Relaxed surfaces of NiFe8 (R-3)

Miller indices refer to the conventional cell with roughly a = 7.0 Å, c = 7.4 Å. A slab's termination, or an adsorbate's site, needn't be the most stable one. Unless it was free, the lattice is the bulk crystal's, which may come from another functional.

A (10-10) slab (48 Fe and 6 Ni atoms, net moment 137.2 μB), relaxed in r2SCAN:
54
Lattice="6.9808 0 0 0 7.4163 0 0 0 24.2206" pbc="T T F"
Fe 2.305 5.758 7.041
Fe 2.334 0.832 7.07
Fe 4.669 1.626 7.067
Fe 6.98 2.491 7.066
Fe 2.34 3.299 7.075
Fe 4.671 4.13 7.06
Fe 4.638 6.592 7.067
Fe 0.013 7.377 7.069
Ni 6.979 4.938 7.188
Ni 3.492 0.003 9.078
Fe 5.824 0.825 9.062
Fe 1.163 1.648 9.068
Fe 3.491 2.467 9.075
Fe 5.813 3.29 9.077
Fe 1.181 4.11 9.078
Fe 3.49 4.949 9.075
Fe 5.804 5.777 9.086
Fe 1.169 6.596 9.075
Fe 6.98 0.005 11.102
Fe 2.324 0.829 11.11
Fe 4.649 1.646 11.098
Ni 0 2.471 11.101
Fe 2.329 3.298 11.101
Fe 4.651 4.121 11.102
Fe 0 4.942 11.098
Fe 2.325 5.772 11.099
Fe 4.659 6.591 11.108
Fe 5.813 0.825 13.112
Fe 1.165 1.645 13.122
Fe 3.491 2.475 13.122
Fe 5.82 3.296 13.119
Fe 1.161 4.118 13.12
Ni 3.491 4.945 13.12
Fe 5.823 5.77 13.122
Fe 1.166 6.588 13.11
Fe 3.491 7.411 13.118
Fe 2.321 0.821 15.146
Fe 4.667 1.639 15.135
Fe 0 2.467 15.146
Fe 2.309 3.306 15.142
Fe 4.658 4.126 15.143
Fe 6.98 4.949 15.146
Ni 6.98 7.414 15.143
Fe 2.327 5.768 15.152
Fe 4.648 6.592 15.159
Ni 3.492 2.478 17.033
Fe 1.15 4.118 17.145
Fe 3.478 0.039 17.151
Fe 5.833 0.824 17.153
Fe 1.185 1.659 17.18
Fe 5.8 3.286 17.16
Fe 3.491 4.925 17.154
Fe 5.802 5.791 17.154
Fe 1.157 6.584 17.151

A (2-1-13) slab (48 Fe and 6 Ni atoms, net moment 137.5 μB), relaxed in r2SCAN:
54
Lattice="4.7281 0 0 -0.4253 10.9379 0 0 0 24.2325" pbc="T T F"
Fe 1.364 7.296 7.049
Fe 3.89 8.476 7.048
Fe 2.594 1.234 7.071
Fe 0.444 2.433 7.095
Fe 3.03 3.689 7.06
Fe 0.835 4.877 7.063
Fe 1.722 9.728 7.095
Fe 4.295 10.929 7.082
Ni 3.459 6.084 7.179
Fe 1.308 0.617 9.07
Fe 3.888 1.833 9.077
Fe 1.741 3.048 9.08
Fe 4.319 4.257 9.087
Fe 2.153 5.473 9.089
Fe 0.03 6.696 9.083
Fe 2.596 7.91 9.081
Fe 0.447 9.118 9.076
Ni 3.026 10.336 9.081
Fe 0.016 0.007 11.104
Fe 2.596 1.22 11.102
Fe 0.452 2.435 11.105
Ni 3.029 3.652 11.107
Fe 0.883 4.87 11.111
Fe 3.461 6.088 11.106
Fe 1.31 7.304 11.116
Fe 3.889 8.518 11.106
Fe 1.734 9.733 11.115
Fe 1.31 0.618 13.128
Fe 3.895 1.83 13.118
Fe 1.74 3.044 13.127
Fe 4.319 4.258 13.117
Fe 2.168 5.475 13.127
Fe 0.018 6.692 13.122
Ni 2.6 7.911 13.125
Fe 0.449 9.128 13.127
Fe 3.033 10.343 13.131
Fe 0.87 4.867 15.15
Fe 3.476 6.09 15.143
Fe 1.31 7.305 15.146
Fe 0.018 0.008 15.163
Ni 2.603 1.227 15.152
Fe 0.454 2.445 15.157
Fe 3.033 3.653 15.152
Fe 3.888 8.515 15.153
Fe 1.741 9.729 15.155
Fe 3.907 1.835 17.138
Ni 2.17 5.479 17.054
Fe 0.457 9.13 17.137
Fe 1.334 0.633 17.15
Fe 1.739 3.087 17.184
Fe 4.265 4.266 17.184
Fe 0.065 6.686 17.169
Fe 2.599 7.874 17.173
Fe 3.035 10.329 17.162

A (22-43) slab (64 Fe and 8 Ni atoms, net moment 186.5 μB), relaxed in r2SCAN:
72
Lattice="6.3788 0 0 2.559 11.4719 0 0 0 24.1258" pbc="T T F"
Fe 3.901 7.822 7.047
Fe 3.824 1.171 7.078
Fe 1.286 2.508 7.112
Fe 5.107 3.805 7.11
Fe 2.568 5.172 7.122
Fe 6.34 6.406 7.115
Fe 7.598 8.99 7.081
Fe 2.647 11.384 7.078
Ni 5.096 10.167 7.186
Fe 3.206 3.186 8.447
Fe 7.035 4.478 8.441
Fe 1.929 0.64 8.476
Fe 5.751 1.895 8.45
Fe 4.47 5.754 8.452
Ni 1.938 7.049 8.457
Fe 5.78 8.275 8.491
Fe 3.171 9.543 8.492
Fe 7.042 10.836 8.49
Fe 0.014 0.007 9.928
Fe 3.843 1.291 9.908
Fe 1.283 2.566 9.903
Ni 5.116 3.826 9.925
Fe 2.573 5.101 9.914
Fe 6.394 6.367 9.922
Fe 3.84 7.651 9.928
Fe 7.664 8.933 9.947
Fe 5.118 10.196 9.937
Ni 1.929 0.649 11.339
Fe 5.759 1.92 11.344
Fe 3.201 3.199 11.34
Fe 7.029 4.465 11.345
Fe 4.486 5.744 11.344
Fe 1.933 7.004 11.348
Fe 7.037 10.843 11.349
Fe 5.762 8.284 11.364
Fe 3.213 9.562 11.355
Fe 0.013 0.008 12.771
Fe 3.843 1.286 12.762
Fe 1.294 2.566 12.778
Fe 5.119 3.826 12.781
Fe 2.577 5.105 12.781
Fe 6.404 6.372 12.786
Fe 3.846 7.65 12.781
Ni 7.677 8.921 12.787
Fe 5.127 10.199 12.777
Fe 1.942 0.637 14.179
Fe 5.766 1.919 14.198
Fe 3.211 3.203 14.204
Fe 7.032 4.47 14.212
Ni 4.49 5.744 14.201
Fe 1.943 7.005 14.223
Fe 5.762 8.279 14.217
Fe 3.213 9.563 14.198
Fe 7.046 10.846 14.189
Fe 0.056 0.027 15.634
Fe 3.825 1.295 15.634
Fe 7.676 8.93 15.649
Fe 5.123 10.206 15.636
Ni 1.289 2.522 15.669
Fe 5.136 3.816 15.674
Fe 2.57 5.092 15.685
Fe 6.4 6.384 15.679
Fe 3.855 7.675 15.675
Ni 7.069 10.875 16.94
Fe 2.007 0.58 17.045
Fe 3.266 3.164 17.011
Fe 7.037 4.399 17.004
Fe 4.499 5.765 17.016
Fe 1.941 7.062 17.014
Fe 5.781 8.399 17.048
Fe 3.139 9.658 17.048
Fe 5.705 1.748 17.079

A (01-12) slab (32 Fe and 4 Ni atoms, net moment 92 μB), relaxed in r2SCAN:
36
Lattice="4.7281 0 0 0 6.9808 0 0 0 26.4272" pbc="T T F"
Fe 3.688 5.694 7.179
Fe 1.367 6.9 7.477
Fe 3.891 1.121 7.764
Fe 1.675 2.322 8.079
Ni 4.286 3.462 8.486
Fe 2.146 4.658 8.77
Fe 0.033 5.797 9.212
Fe 2.602 6.963 9.518
Fe 0.449 1.158 9.867
Fe 3.006 2.319 10.189
Fe 0.869 3.489 10.55
Fe 3.44 4.644 10.935
Fe 1.312 5.81 11.296
Ni 3.888 6.978 11.634
Fe 1.737 1.164 11.983
Fe 4.308 2.326 12.325
Fe 2.155 3.487 12.686
Fe 0.009 4.65 13.028
Fe 2.593 5.821 13.399
Fe 0.447 0.004 13.742
Fe 3.022 1.164 14.102
Fe 0.865 2.326 14.444
Ni 3.442 3.493 14.793
Fe 1.29 4.661 15.131
Fe 3.89 5.828 15.492
Fe 1.733 0.001 15.878
Fe 4.324 1.171 16.239
Fe 2.153 2.333 16.56
Fe 4.728 3.509 16.909
Fe 2.569 4.674 17.215
Fe 0.456 5.814 17.657
Ni 3.044 0.029 17.941
Fe 0.927 1.168 18.348
Fe 3.439 2.369 18.664
Fe 1.235 3.571 18.95
Fe 3.642 4.778 19.248

A (11-20) slab (24 Fe and 3 Ni atoms, net moment 70.2 μB), relaxed in r2SCAN:
27
Lattice="4.7281 0 0 -0.8505 6.3218 0 0 0 23.4525" pbc="T T F"
Fe 0.732 1.256 7.118
Fe 2.096 3.332 7.146
Fe 3.314 5.474 7.13
Fe 3.001 1.067 8.176
Ni -0.417 3.157 8.224
Fe 0.85 5.263 8.158
Fe 0.42 0.679 9.391
Fe 1.724 2.79 9.396
Fe 2.994 4.906 9.383
Fe 2.574 0.343 10.554
Fe 3.869 2.45 10.557
Fe 0.432 4.56 10.554
Ni 0 0 11.726
Fe 1.292 2.101 11.73
Fe 2.586 4.22 11.722
Fe 3.446 1.762 12.899
Fe 0.008 3.872 12.895
Fe 1.304 5.979 12.899
Fe 0.883 1.416 14.069
Fe 2.154 3.532 14.056
Fe 3.457 5.643 14.062
Ni 4.294 3.165 15.229
Fe 3.027 1.059 15.294
Fe 0.877 5.255 15.277
Fe 0.564 0.847 16.323
Fe 1.781 2.989 16.306
Fe 3.145 5.066 16.335

A (3-1-24) slab (64 Fe and 8 Ni atoms, net moment 184.4 μB), relaxed in r2SCAN with the first 27 atoms held:
72
Lattice="4.7281 0 0 -0.8505 15.3262 0 0 0 25.496" pbc="T T F"
Fe 3.015 4.15 10.591
Fe 0.438 2.941 10.747
Fe 2.587 1.74 10.912
Fe 0.008 0.535 11.069
Fe 1.302 14.657 11.227
Ni 3.452 13.45 11.389
Fe 0.874 12.244 11.551
Fe 3.019 11.039 11.709
Fe 0.44 9.835 11.866
Fe 2.589 8.633 12.031
Fe 0.012 7.425 12.187
Fe 2.162 6.223 12.352
Fe 4.311 5.019 12.509
Fe 1.728 3.814 12.667
Ni 3.878 2.608 12.829
Fe 1.299 1.401 12.991
Fe 3.444 0.196 13.149
Fe 0.015 14.318 13.306
Fe 2.164 13.117 13.471
Fe -0.413 11.908 13.627
Fe 1.736 10.707 13.791
Fe 3.886 9.502 13.948
Fe 1.302 8.298 14.107
Ni 3.452 7.091 14.269
Fe 0.874 5.885 14.431
Fe 3.019 4.68 14.589
Fe 0.44 3.476 14.746
Ni 4.626 0.007 7.261
Fe 1.269 14.258 7.292
Fe 3.412 12.955 7.412
Fe 0.855 11.763 7.567
Fe 2.999 10.531 7.717
Fe 0.421 9.32 7.883
Fe 2.567 8.113 8.055
Fe 0.008 6.87 8.168
Fe 2.21 5.701 8.331
Fe 1.689 3.301 8.63
Ni 4.296 4.506 8.609
Fe 3.888 2.1 8.735
Fe 1.328 0.902 8.973
Fe 2.583 15.01 9.194
Fe 0.019 13.803 9.303
Fe 2.156 12.589 9.474
Fe -0.419 11.389 9.623
Fe 1.729 10.178 9.773
Ni 3.876 8.973 9.938
Fe 1.295 7.76 10.095
Fe 3.448 6.565 10.258
Fe 0.882 5.354 10.412
Fe 2.596 2.284 14.928
Fe 0.031 1.074 15.077
Fe 1.301 15.186 15.24
Fe 3.46 13.979 15.401
Fe 0.881 12.781 15.564
Ni 3.029 11.573 15.718
Fe 0.446 10.363 15.884
Fe 2.593 9.162 16.026
Fe 0.012 7.941 16.179
Fe 2.163 6.754 16.313
Fe 4.292 5.518 16.553
Fe 1.75 4.36 16.697
Fe 3.906 3.099 16.883
Ni 3.461 0.706 17.049
Fe 1.373 1.924 17.012
Fe -0.03 14.844 17.328
Fe 2.175 13.672 17.489
Fe -0.388 12.425 17.605
Fe 1.757 11.224 17.77
Fe 3.886 9.999 17.935
Fe 1.317 8.775 18.082
Fe 3.495 7.544 18.18
Fe 1.029 6.33 18.329

A (3-1-24) slab (64 Fe and 8 Ni atoms, net moment 184.5 μB), relaxed in r2SCAN with the first 28 atoms held:
72
Lattice="4.7281 0 0 -0.8505 15.3262 0 0 0 25.4996" pbc="T T F"
Fe 0.44 3.476 10.589
Fe 2.589 2.274 10.753
Fe 0.012 1.066 10.909
Fe 1.311 15.19 11.074
Fe 3.46 13.986 11.231
Fe 0.877 12.781 11.389
Ni 3.027 11.575 11.551
Fe 0.449 10.368 11.713
Fe 2.594 9.163 11.871
Fe 0.015 7.959 12.028
Fe 2.164 6.757 12.193
Fe 4.315 5.549 12.349
Fe 1.736 4.347 12.514
Fe 3.886 3.143 12.671
Fe 1.302 1.938 12.829
Ni 3.452 0.732 12.991
Fe 0.024 14.852 13.153
Fe 2.169 13.647 13.311
Fe -0.41 12.443 13.468
Fe 1.739 11.241 13.633
Fe 3.89 10.033 13.789
Fe 1.311 8.831 13.953
Fe 3.46 7.627 14.11
Fe 0.877 6.422 14.269
Ni 3.027 5.215 14.431
Fe 0.449 4.009 14.593
Fe 2.594 2.804 14.751
Fe 0.015 1.6 14.908
Fe 1.258 14.633 7.164
Fe 0.815 12.259 7.397
Ni 3.41 13.453 7.384
Fe 3.022 11.078 7.55
Fe 0.43 9.835 7.74
Fe 2.584 8.65 7.873
Fe -0.009 7.42 8.038
Fe 2.145 6.232 8.219
Fe 4.309 4.995 8.331
Fe 1.768 3.815 8.496
Fe 1.288 1.387 8.764
Ni 3.874 2.647 8.766
Fe 3.486 0.262 8.916
Fe 0.031 14.328 9.162
Fe 2.153 13.138 9.321
Fe -0.414 11.908 9.475
Fe 1.736 10.711 9.625
Fe 3.882 9.503 9.783
Fe 1.303 8.3 9.934
Ni 3.45 7.092 10.102
Fe 0.869 5.88 10.256
Fe 3.016 4.687 10.42
Fe 2.167 0.402 15.084
Fe 3.478 14.516 15.23
Fe 0.874 13.305 15.403
Fe 3.033 12.099 15.565
Fe 0.452 10.905 15.725
Ni 2.597 9.691 15.88
Fe 0.019 8.493 16.039
Fe 2.17 7.265 16.185
Fe 4.316 6.079 16.305
Fe 1.716 4.855 16.569
Fe 3.913 3.667 16.707
Fe 1.336 2.443 16.833
Fe 3.489 1.224 17.019
Fe 0.919 0.021 17.146
Ni 2.177 14.153 17.21
Fe -0.461 12.954 17.501
Fe 1.746 11.786 17.653
Fe 3.901 10.54 17.764
Fe 1.314 9.338 17.937
Fe 3.472 8.085 18.098
Fe 0.944 6.876 18.17
Fe 3.212 5.657 18.334

A (02-21) slab (32 Fe and 4 Ni atoms, net moment 92.9 μB), relaxed in r2SCAN:
36
Lattice="6.3788 0 0 -2.559 5.843 0 0 0 25.026" pbc="T T F"
Fe 2.245 3.721 7.166
Fe -2.044 5.25 7.409
Fe 2.461 1.097 7.723
Fe 4.41 2.615 7.949
Ni -0.03 4.175 8.331
Fe 1.91 5.734 8.551
Fe 0.028 1.414 8.836
Fe 1.897 2.912 9.289
Fe 3.798 4.443 9.534
Fe 1.906 0.147 9.835
Fe 3.842 1.662 10.17
Fe -0.633 3.182 10.467
Fe 1.272 4.735 10.807
Ni 5.748 0.415 11.098
Fe 1.279 1.938 11.429
Fe 3.193 3.464 11.738
Fe -1.275 4.999 12.034
Fe 3.192 0.688 12.358
Fe 5.115 2.221 12.668
Fe 0.645 3.754 12.992
Fe 2.555 5.288 13.288
Fe 0.65 0.971 13.597
Ni 2.56 2.494 13.928
Fe 4.476 4.017 14.219
Fe 0.003 5.57 14.559
Fe 4.466 1.247 14.856
Fe 0.022 2.762 15.191
Fe 1.95 4.309 15.492
Fe -2.527 5.84 15.737
Fe 1.9 1.495 16.19
Fe 3.838 3.019 16.475
Ni -0.601 4.577 16.695
Fe 3.897 0.294 17.077
Fe -0.533 1.812 17.303
Fe 1.413 3.503 17.617
Fe 3.503 5.031 17.86

A (20-25) slab (64 Fe and 8 Ni atoms, net moment 185.8 μB), relaxed in r2SCAN:
72
Lattice="6.9808 0 0 3.4904 11.2236 0 0 0 24.6402" pbc="T T F"
Fe 8.256 10.539 7.199
Fe 3.631 1.644 7.264
Fe 2.499 3.896 7.436
Fe 8.11 6.069 7.577
Ni 7.044 8.257 7.817
Fe 5.881 10.422 7.821
Fe 1.219 1.396 7.897
Fe 7.055 3.595 8.064
Fe 5.784 5.711 8.231
Fe 4.714 7.953 8.338
Fe 3.478 10.106 8.522
Fe 5.837 1.084 8.622
Fe 4.688 3.284 8.793
Ni 3.494 5.456 8.967
Fe 9.336 7.631 9.076
Fe 3.52 0.701 9.433
Fe 8.161 9.764 9.369
Fe 2.353 2.863 9.553
Fe 8.148 5.041 9.711
Fe 7.001 7.206 9.891
Fe 5.81 9.394 10.033
Fe 1.172 0.351 10.143
Ni 6.987 2.519 10.291
Fe 5.821 4.7 10.45
Fe 4.664 6.875 10.594
Fe 3.49 9.032 10.757
Fe 5.838 0.004 10.909
Fe 4.662 2.166 11.053
Fe 3.495 4.336 11.194
Fe 2.33 6.497 11.352
Fe 8.145 8.656 11.536
Ni 6.986 10.85 11.668
Fe 2.335 1.796 11.805
Fe 8.152 3.962 11.95
Fe 6.98 6.131 12.116
Fe 5.813 8.308 12.257
Fe 4.658 10.504 12.383
Fe 6.982 1.457 12.524
Fe 5.81 3.625 12.69
Fe 4.646 5.791 12.835
Ni 3.485 7.962 12.972
Fe 9.307 10.155 13.104
Fe 4.651 1.09 13.289
Fe 3.486 3.252 13.446
Fe 2.319 5.422 13.587
Fe 8.124 7.584 13.731
Fe 6.982 9.779 13.883
Fe 2.317 0.712 14.046
Fe 1.16 2.888 14.19
Ni 6.975 5.068 14.349
Fe 5.808 7.237 14.498
Fe 4.661 9.417 14.607
Fe 6.961 0.382 14.749
Fe 5.814 2.547 14.93
Fe 4.628 4.725 15.087
Fe 3.46 6.886 15.208
Fe 9.291 9.048 15.272
Fe 8.116 11.18 15.564
Ni 3.487 2.132 15.673
Fe 2.293 4.304 15.847
Fe 8.125 6.504 16.018
Fe 6.993 8.705 16.118
Fe 5.758 10.859 16.302
Fe 1.197 1.876 16.409
Fe 6.907 3.993 16.577
Fe 5.762 6.192 16.743
Fe 4.59 8.389 16.819
Ni 3.427 10.554 16.823
Fe 5.852 1.519 17.063
Fe 4.481 3.692 17.204
Fe 3.35 5.944 17.376
Fe 9.196 8.272 17.441

A (10-11) slab (24 Fe and 3 Ni atoms, net moment 69.1 μB), relaxed in r2SCAN with the first 9 atoms held:
27
Lattice="4.7281 0 0 -0.4253 4.709 0 0 0 27.6787" pbc="T T F"
Fe 1.728 0.168 11.756
Ni 3.452 3.778 12.279
Fe 0.874 2.679 12.802
Fe 3.019 1.58 13.321
Fe 0.44 0.482 13.839
Fe 2.164 4.097 14.363
Fe 4.315 2.994 14.881
Fe 1.736 1.9 15.405
Fe 3.886 0.802 15.923
Fe 2.076 0.635 7.156
Ni 3.827 4.312 7.714
Fe 1.257 3.107 8.059
Fe 3.468 2.08 8.538
Fe 0.873 0.945 9.156
Fe 2.576 4.576 9.667
Fe 0.013 3.448 10.189
Fe 2.167 2.371 10.714
Fe 4.307 1.265 11.237
Fe 0.885 4.412 16.437
Ni 3.021 3.31 16.965
Fe 0.448 2.223 17.501
Fe 2.6 1.106 18.024
Fe 0.028 0.009 18.495
Fe 1.723 3.622 19.135
Fe 3.931 2.499 19.614
Fe 1.407 1.324 20.062
Fe 3.692 0.234 20.549
